Relaxed surfaces of TiInCu2 (Fm-3m)

Miller indices refer to the conventional cell with roughly a = 6.1 Å. A slab's termination, or an adsorbate's site, needn't be the most stable one. Unless it was free, the lattice is the bulk crystal's, which may come from another functional.

A (110) slab (8 Cu, 4 In and 4 Ti atoms), relaxed in RPBE:
16
Lattice="4.4741 0 0 0 6.3273 0 0 0 21.4111" pbc="T T F"
In 0 3.164 7.024
Ti 0 0 7.441
Cu 2.237 1.447 7.405
Cu 2.237 4.881 7.405
Cu 0 1.664 9.436
Cu 0 4.663 9.436
Ti 2.237 3.164 9.627
In 2.237 0 9.69
In 0 3.164 11.721
Ti 0 0 11.784
Cu 2.237 1.499 11.976
Cu 2.237 4.828 11.976
Cu 0 1.717 14.006
Ti 2.237 3.164 13.97
Cu 0 4.61 14.006
In 2.237 0 14.387

A (110) slab with CO added as an adsorbate (1 C, 16 Cu, 8 In, 1 O and 8 Ti atoms), relaxed in RPBE with the first 16 atoms held:
34
Lattice="4.4741 6.3273 0 -4.4741 6.3273 0 0 0 21.4111" pbc="T T F"
In 0 3.164 5.774
In 0 9.491 5.774
Ti 0 0 6.191
Cu -2.237 4.881 6.155
Cu 2.237 4.881 6.155
Ti 0 6.327 6.191
Cu -2.237 7.774 6.155
Cu 2.237 7.774 6.155
Cu 0 1.664 8.186
Cu 0 4.663 8.186
Cu 0 7.992 8.186
Cu 0 10.99 8.186
Ti -2.237 3.164 8.377
Ti 2.237 3.164 8.377
In -2.237 6.327 8.44
In 2.237 6.327 8.44
In -0.013 9.492 10.449
Ti 0.007 0.07 10.467
In -0.01 3.164 10.527
Ti 0.007 6.259 10.465
Cu -2.279 4.75 10.699
Cu 2.195 7.904 10.699
Cu 2.264 4.736 10.782
Cu -2.209 7.919 10.781
Cu 0.121 7.736 12.575
Cu 0.121 11.247 12.576
Cu 0.128 1.738 12.801
Cu 0.132 4.595 12.797
Ti 2.018 9.491 12.922
In -2.114 6.283 13.036
In 2.361 6.373 13.037
Ti -1.911 9.492 13.099
C 0.217 9.491 13.839
O -0.81 9.491 14.682

A (110) slab (16 Cu, 8 In and 8 Ti atoms), relaxed in RPBE with the first 16 atoms held:
32
Lattice="4.4741 6.3273 0 -4.4741 6.3273 0 0 0 21.4111" pbc="T T F"
In 0 3.164 5.774
In 0 9.491 5.774
Ti 0 0 6.191
Cu -2.237 4.881 6.155
Cu 2.237 4.881 6.155
Ti 0 6.327 6.191
Cu -2.237 7.774 6.155
Cu 2.237 7.774 6.155
Cu 0 1.664 8.186
Cu 0 4.663 8.186
Cu 0 7.992 8.186
Cu 0 10.99 8.186
Ti -2.237 3.164 8.377
Ti 2.237 3.164 8.377
In -2.237 6.327 8.44
In 2.237 6.327 8.44
Ti 0 0 10.529
In -0.002 3.164 10.478
Ti 0 6.327 10.529
In -0.002 9.491 10.478
Cu -2.24 4.826 10.726
Cu 2.234 4.823 10.722
Cu -2.24 7.831 10.722
Cu 2.234 7.828 10.726
Ti -2.213 3.164 12.72
Ti -2.214 9.491 12.724
Cu 0.027 1.716 12.766
Cu 0.027 4.611 12.766
Cu 0.031 8.038 12.762
Cu 0.031 10.944 12.762
In -2.214 6.332 13.126
In 2.26 6.323 13.126
